Relaxed crystal structures

Y7ScO12 (C2/c), relaxed in r2SCAN+rVV10:
{"group": "C2/c", "cell": {"a": 14.798, "b": 10.491, "c": 10.484, "beta": 134.84}, "sites": [["Y", "4a", 0, 0, 0], ["Y", "4e", 0, 0.2204, 0.25], ["Y", "4e", 0, 0.7118, 0.25], ["Y", "8f", 0.2161, 0.2514, 0.7178], ["Y", "8f", 0.2461, 0.498, 0.5301], ["Sc", "4b", 0, 0.5, 0], ["O", "8f", 0.0902, 0.3739, 0.4569], ["O", "8f", 0.1002, 0.1312, 0.7438], ["O", "8f", 0.1261, 0.3639, 0.0338], ["O", "8f", 0.1313, 0.1405, 0.2295], ["O", "8f", 0.1357, 0.4101, 0.7628], ["O", "8f", 0.141, 0.1008, 0.5107]]}

Y2O(O2)2 (P1), relaxed in r2SCAN+rVV10:
{"group": "P1", "cell": {"a": 3.831, "b": 3.736, "c": 7.308, "alpha": 95.82, "beta": 84.01, "gamma": 60.42}, "sites": [["Y", "1a", 0.6723, 0.6383, 0.2179], ["Y", "1a", 0.3945, 0.3826, 0.7525], ["O", "1a", 0.107, 0.8456, 0.0536], ["O", "1a", 0.9605, 0.1886, 0.9423], ["O", "1a", 0.7543, 0.6925, 0.701], ["O", "1a", 0.302, 0.3325, 0.2837], ["O", "1a", 0.5818, 0.2369, 0.4171]]}

Y3O3(O2)2 (Cm), relaxed in r2SCAN+rVV10:
{"group": "Cm", "cell": {"a": 6.496, "b": 3.758, "c": 10.742, "beta": 92.77}, "sites": [["Y", "2a", 0, 0, 0], ["Y", "2a", 0.1765, 0, 0.5781], ["Y", "2a", 0.4856, 0, 0.3115], ["O", "2a", 0.0039, 0, 0.7707], ["O", "2a", 0.1583, 0, 0.3683], ["O", "2a", 0.3301, 0, 0.9587], ["O", "2a", 0.5061, 0, 0.5336], ["O", "2a", 0.6448, 0, 0.1243], ["O", "2a", 0.8275, 0, 0.7026], ["O", "2a", 0.8421, 0, 0.1993]]}

Y12O11(O2)7 (P1), relaxed in r2SCAN+rVV10:
{"group": "P1", "cell": {"a": 3.737, "b": 3.845, "c": 37.584, "alpha": 86.81, "beta": 89.18, "gamma": 60.91}, "sites": [["Y", "1a", 0.726, 0.536, 0.0438], ["Y", "1a", 0.8599, 0.2212, 0.2066], ["Y", "1a", 0.9935, 0.907, 0.3694], ["Y", "1a", 0.1271, 0.5927, 0.5322], ["Y", "1a", 0.2608, 0.2783, 0.695], ["Y", "1a", 0.3702, 0.9653, 0.8587], ["Y", "1a", 0.2766, 0.458, 0.9558], ["Y", "1a", 0.4148, 0.1369, 0.1186], ["Y", "1a", 0.5484, 0.8227, 0.2814], ["Y", "1a", 0.682, 0.5084, 0.4442], ["Y", "1a", 0.8157, 0.1941, 0.607], ["Y", "1a", 0.9507, 0.8779, 0.7698], ["O", "1a", 0.4039, 0.1763, 0.0578], ["O", "1a", 0.5374, 0.8622, 0.2206], ["O", "1a", 0.671, 0.548, 0.3834], ["O", "1a", 0.8047, 0.2337, 0.5462], ["O", "1a", 0.9383, 0.9194, 0.7091], ["O", "1a", 0.7375, 0.4951, 0.1054], ["O", "1a", 0.8712, 0.1809, 0.2682], ["O", "1a", 1.0048, 0.8666, 0.431], ["O", "1a", 0.1384, 0.5523, 0.5938], ["O", "1a", 0.2721, 0.2382, 0.7567], ["O", "1a", 0.102, 0.794, 0.0095], ["O", "1a", 0.2347, 0.4815, 0.1725], ["O", "1a", 0.3683, 0.1672, 0.3353], ["O", "1a", 0.5019, 0.853, 0.4981], ["O", "1a", 0.6355, 0.5387, 0.661], ["O", "1a", 0.7592, 0.2214, 0.823], ["O", "1a", 0.9052, 0.1924, 0.9908], ["O", "1a", 0.0395, 0.8773, 0.1535], ["O", "1a", 0.1732, 0.5631, 0.3163], ["O", "1a", 0.3068, 0.2488, 0.4791], ["O", "1a", 0.4404, 0.9346, 0.6419], ["O", "1a", 0.5726, 0.6263, 0.8058], ["O", "1a", 1.0423, 0.6122, 0.865], ["O", "1a", 0.3742, 0.4478, 0.8917], ["O", "1a", 0.6036, 0.812, 0.9419]]}

Y2O2(O2) (C2/m), relaxed in r2SCAN+rVV10:
{"group": "C2/m", "cell": {"a": 14.617, "b": 3.73, "c": 12.414, "beta": 107.41}, "sites": [["Y", "4i", -0.0006, 0, 0.1454], ["Y", "4i", 0.6851, 0, 0.0895], ["Y", "4i", 0.6852, 0, 0.3796], ["Y", "4i", 0.3699, 0, 0.3183], ["O", "4i", 0.3951, 0, 0.1424], ["O", "4i", 0.2901, 0, 0.091], ["O", "4i", 0.5843, 0, 0.199], ["O", "4i", 0.0995, 0, 0.0337], ["O", "4i", 0.0828, 0, 0.3835], ["O", "4i", 0.9773, 0, 0.3337], ["O", "4i", 0.2786, 0, 0.4288], ["O", "4i", 0.7855, 0, 0.2641]]}

Y2O2(O2) (C2/m), relaxed in r2SCAN+rVV10:
{"group": "C2/m", "cell": {"a": 14.692, "b": 3.766, "c": 25.579, "beta": 94.61}, "sites": [["Y", "4i", 0.6506, 0, 0.012], ["Y", "4i", 0.2907, 0, 0.1202], ["Y", "4i", 0.9894, 0, 0.0962], ["Y", "4i", 0.9311, 0, 0.2285], ["Y", "4i", 0.6287, 0, 0.2042], ["Y", "4i", 0.5708, 0, 0.3379], ["Y", "4i", 0.2666, 0, 0.3104], ["Y", "4i", 0.21, 0, 0.4443], ["Y", "4i", 0.9051, 0, 0.4152], ["O", "4i", 0.0473, 0, 0.0122], ["O", "4i", 0.2262, 0, 0.0379], ["O", "4i", 0.6874, 0, 0.1204], ["O", "4i", 0.5927, 0, 0.096], ["O", "4i", 0.8664, 0, 0.146], ["O", "4i", 0.4139, 0, 0.0703], ["O", "4i", 0.3278, 0, 0.2279], ["O", "4i", 0.2326, 0, 0.2043], ["O", "4i", 0.5061, 0, 0.2542], ["O", "4i", 0.0537, 0, 0.1785], ["O", "4i", 0.9677, 0, 0.3349], ["O", "4i", 0.8715, 0, 0.3128], ["O", "4i", 0.1447, 0, 0.3605], ["O", "4i", 0.6928, 0, 0.2861], ["O", "4i", 0.6074, 0, 0.4435], ["O", "4i", 0.5095, 0, 0.4241], ["O", "4i", 0.7928, 0, 0.4669], ["O", "4i", 0.3324, 0, 0.3917]]}

Y4O3(O2)3 (C2/m), relaxed in r2SCAN+rVV10:
{"group": "C2/m", "cell": {"a": 14.606, "b": 3.86, "c": 12.718, "beta": 108.11}, "sites": [["Y", "4i", 1, 0, 0.1395], ["Y", "4i", 0.6831, 0, 0.0842], ["Y", "4i", 0.6707, 0, 0.3632], ["Y", "4i", 0.3648, 0, 0.3009], ["O", "4i", 0.3957, 0, 0.1319], ["O", "4i", 0.2886, 0, 0.0931], ["O", "4i", 0.5806, 0, 0.1839], ["O", "4i", 0.1025, 0, 0.0349], ["O", "4i", 0.0781, 0, 0.3388], ["O", "4i", 0.9726, 0, 0.3147], ["O", "4i", 0.7807, 0, 0.262], ["O", "4i", 0.2623, 0, 0.4208], ["O", "4i", 0.3682, 0, 0.4752]]}

Y3ScO4(O2)2 (C2/m), relaxed in r2SCAN+rVV10:
{"group": "C2/m", "cell": {"a": 14.772, "b": 3.573, "c": 11.876, "beta": 108.38}, "sites": [["Y", "4i", 0.9991, 0, 0.1532], ["Y", "4i", 0.6925, 0, 0.1025], ["Sc", "4i", 0.695, 0, 0.3866], ["Y", "4i", 0.3855, 0, 0.361], ["O", "4i", 0.3965, 0, 0.1659], ["O", "4i", 0.2966, 0, 0.0907], ["O", "4i", 0.593, 0, 0.2219], ["O", "4i", 0.0987, 0, 0.0366], ["O", "4i", 0.0866, 0, 0.4415], ["O", "4i", 0.9893, 0, 0.3528], ["O", "4i", 0.2649, 0, 0.4292], ["O", "4i", 0.7933, 0, 0.2834]]}

YO(O2) (C2/m), relaxed in r2SCAN+rVV10:
{"group": "C2/m", "cell": {"a": 6.29, "b": 3.675, "c": 10.661, "beta": 112.06}, "sites": [["Y", "4i", 0.3682, 0, 0.1729], ["O", "4i", 0.7429, 0, 0.2343], ["O", "4i", 0.9285, 0, 0.0413], ["O", "4i", 0.5496, 0, 0.4614]]}

Y4O3(O2)3 (P2/m), relaxed in r2SCAN+rVV10:
{"group": "P2/m", "cell": {"a": 6.882, "b": 3.667, "c": 13.21, "beta": 92.21}, "sites": [["Y", "2m", 0.6674, 0, 0.1061], ["Y", "2n", 0.1685, 0.5, 0.1055], ["Y", "2m", 0.2532, 0, 0.3564], ["Y", "2n", 0.7849, 0.5, 0.3576], ["O", "2m", 0.3461, 0, 0.0678], ["O", "2n", 0.8452, 0.5, 0.0674], ["O", "2m", 0.0638, 0, 0.2053], ["O", "2n", 0.5702, 0.5, 0.2102], ["O", "2m", 0.8751, 0, 0.2535], ["O", "2n", 0.3773, 0.5, 0.2551], ["O", "2n", 0.0951, 0.5, 0.3844], ["O", "2m", 0.5836, 0, 0.3867], ["O", "2m", 0.7439, 0, 0.464]]}

Y10O9(O2)6 (C2/m), relaxed in r2SCAN+rVV10:
{"group": "A2/m", "cell": {"a": 6.79, "b": 3.703, "c": 63.072, "beta": 91.4}, "sites": [["Y", "4i", 0.3013, 0, 0.5297], ["Y", "4i", 0.7694, 0, 0.0301], ["Y", "4i", 0.224, 0, 0.0825], ["Y", "4i", 0.7248, 0, 0.5825], ["Y", "4i", 0.9125, 0, 0.127], ["Y", "4i", 0.4124, 0, 0.6269], ["Y", "4i", 0.3456, 0, 0.1794], ["Y", "4i", 0.8455, 0, 0.6794], ["Y", "4i", 0.0335, 0, 0.2238], ["Y", "4i", 0.5335, 0, 0.7238], ["O", "4i", 0.2523, 0, 0.0076], ["O", "4i", 0.0983, 0, 0.0236], ["O", "4i", 0.6113, 0, 0.5241], ["O", "4i", 0.9108, 0, 0.551], ["O", "4i", 0.4091, 0, 0.0512], ["O", "4i", 0.1096, 0, 0.561], ["O", "4i", 0.6032, 0, 0.062], ["O", "4i", 0.9042, 0, 0.0905], ["O", "4i", 0.404, 0, 0.5906], ["O", "4i", 0.2326, 0, 0.1189], ["O", "4i", 0.7332, 0, 0.6189], ["O", "4i", 0.5313, 0, 0.1478], ["O", "4i", 0.0312, 0, 0.6479], ["O", "4i", 0.7267, 0, 0.1585], ["O", "4i", 0.2268, 0, 0.6585], ["O", "4i", 0.0251, 0, 0.1874], ["O", "4i", 0.5251, 0, 0.6874], ["O", "4i", 0.3539, 0, 0.2157], ["O", "4i", 0.8539, 0, 0.7157], ["O", "4i", 0.6523, 0, 0.2447], ["O", "4i", 0.1523, 0, 0.7447]]}

YO(O2) (P-1), relaxed in r2SCAN:
{"group": "P-1", "cell": {"a": 3.808, "b": 4.119, "c": 6.571, "alpha": 94.51, "beta": 89.52, "gamma": 61.56}, "sites": [["Y", "2i", 0.6382, 0.6597, 0.2485], ["O", "2i", 0.0849, 0.8118, 0.0347], ["O", "2i", 0.3325, 0.2935, 0.2831], ["O", "2i", 0.6781, 0.1639, 0.4139]]}

Y8O7(O2)5 (P-1), relaxed in r2SCAN+rVV10:
{"group": "P-1", "cell": {"a": 3.718, "b": 3.903, "c": 49.351, "alpha": 88.35, "beta": 89.96, "gamma": 61.25}, "sites": [["Y", "2i", 0.3458, 0.3081, 0.0282], ["Y", "2i", 0.468, 0.0599, 0.1512], ["Y", "2i", 0.5903, 0.8119, 0.2743], ["Y", "2i", 0.7137, 0.5623, 0.3974], ["Y", "2i", 0.7765, 0.4438, 0.0948], ["Y", "2i", 0.8987, 0.1958, 0.2179], ["Y", "2i", 0.021, 0.9477, 0.3409], ["Y", "2i", 0.1146, 0.7118, 0.4647], ["O", "2i", 0.6641, 0.6698, 0.0181], ["O", "2i", 0.7863, 0.4217, 0.1411], ["O", "2i", 0.9085, 0.1736, 0.2642], ["O", "2i", 0.0308, 0.9257, 0.3872], ["O", "2i", 0.4582, 0.0821, 0.1049], ["O", "2i", 0.5804, 0.834, 0.228], ["O", "2i", 0.7027, 0.586, 0.351], ["O", "2i", 0.1584, 0.6804, 0.0682], ["O", "2i", 0.2807, 0.4323, 0.1912], ["O", "2i", 0.4029, 0.1842, 0.3143], ["O", "2i", 0.5184, 0.933, 0.4367], ["O", "2i", 0.9638, 0.0715, 0.0548], ["O", "2i", 0.0861, 0.8234, 0.1779], ["O", "2i", 0.2083, 0.5754, 0.3009], ["O", "2i", 0.3292, 0.3335, 0.4249], ["O", "2i", 0.8016, 0.3493, 0.4712], ["O", "2i", 0.1726, 0.177, 0.4885]]}

Y10O9(O2)6 (P-1), relaxed in r2SCAN+rVV10:
{"group": "P-1", "cell": {"a": 3.721, "b": 3.89, "c": 61.565, "alpha": 89.86, "beta": 89.98, "gamma": 61.19}, "sites": [["Y", "2i", 0.3396, 0.3207, 0.0226], ["Y", "2i", 0.4379, 0.1216, 0.1214], ["Y", "2i", 0.5363, 0.9225, 0.2201], ["Y", "2i", 0.6347, 0.7232, 0.3188], ["Y", "2i", 0.7343, 0.5222, 0.4176], ["Y", "2i", 0.7588, 0.4802, 0.0761], ["Y", "2i", 0.8571, 0.281, 0.1748], ["Y", "2i", 0.9556, 0.0818, 0.2735], ["Y", "2i", 0.0541, 0.8824, 0.3723], ["Y", "2i", 0.1238, 0.6954, 0.4716], ["O", "2i", 0.6608, 0.6769, 0.0145], ["O", "2i", 0.7591, 0.4778, 0.1132], ["O", "2i", 0.8575, 0.2786, 0.212], ["O", "2i", 0.9559, 0.0793, 0.3107], ["O", "2i", 0.0543, 0.88, 0.4094], ["O", "2i", 0.4376, 0.124, 0.0842], ["O", "2i", 0.5359, 0.9249, 0.183], ["O", "2i", 0.6343, 0.7256, 0.2817], ["O", "2i", 0.7328, 0.5263, 0.3804], ["O", "2i", 0.1451, 0.7077, 0.0548], ["O", "2i", 0.2435, 0.5086, 0.1535], ["O", "2i", 0.3419, 0.3094, 0.2522], ["O", "2i", 0.4403, 0.1101, 0.351], ["O", "2i", 0.5321, 0.9071, 0.4492], ["O", "2i", 0.9532, 0.0932, 0.0439], ["O", "2i", 0.0516, 0.8941, 0.1427], ["O", "2i", 0.1499, 0.6949, 0.2414], ["O", "2i", 0.2484, 0.4955, 0.3401], ["O", "2i", 0.3452, 0.3028, 0.4396], ["O", "2i", 0.8083, 0.3371, 0.4769], ["O", "2i", 0.1753, 0.1714, 0.4908]]}

Y10O9(O2)6 (P1), relaxed in r2SCAN+rVV10:
{"group": "P1", "cell": {"a": 6.567, "b": 10.459, "c": 6.158, "alpha": 95.38, "beta": 93.29, "gamma": 67.52}, "sites": [["Y", "1a", 0.0617, 0.1852, 0.2701], ["Y", "1a", 0.4778, 0.3981, 0.2802], ["Y", "1a", 0.8539, 0.6068, 0.2772], ["Y", "1a", 0.2541, 0.7948, 0.2761], ["Y", "1a", 0.6478, 1.0036, 0.2744], ["Y", "1a", 0.9289, 0.8165, 0.7348], ["Y", "1a", 0.5368, 0.6181, 0.7384], ["Y", "1a", 0.1393, 0.4094, 0.7444], ["Y", "1a", 0.724, 0.2159, 0.7317], ["Y", "1a", 0.3243, 0.0137, 0.726], ["O", "1a", 0.1233, 0.3908, 0.3583], ["O", "1a", 0.315, 0.2708, 0.4291], ["O", "1a", 0.5336, 0.5972, 0.3616], ["O", "1a", 0.9172, 0.798, 0.3583], ["O", "1a", 0.3235, 0.9859, 0.355], ["O", "1a", 0.7372, 0.19, 0.3571], ["O", "1a", 0.8751, 0.6158, 0.65], ["O", "1a", 0.4709, 0.4296, 0.6607], ["O", "1a", 0.0479, 0.2187, 0.6595], ["O", "1a", 0.6567, 0.0194, 0.6472], ["O", "1a", 0.2594, 0.8163, 0.6509], ["O", "1a", 0.97, 0.9502, 0.0579], ["O", "1a", 0.373, 0.1441, 0.0335], ["O", "1a", 0.7822, 0.3508, 0.0594], ["O", "1a", 0.1809, 0.5503, 0.0658], ["O", "1a", 0.575, 0.7514, 0.0597], ["O", "1a", 0.009, 0.0577, 0.9477], ["O", "1a", 0.4152, 0.2626, 0.966], ["O", "1a", 0.8232, 0.4626, 0.9648], ["O", "1a", 0.2144, 0.6609, 0.9582], ["O", "1a", 0.6102, 0.8606, 0.9512]]}
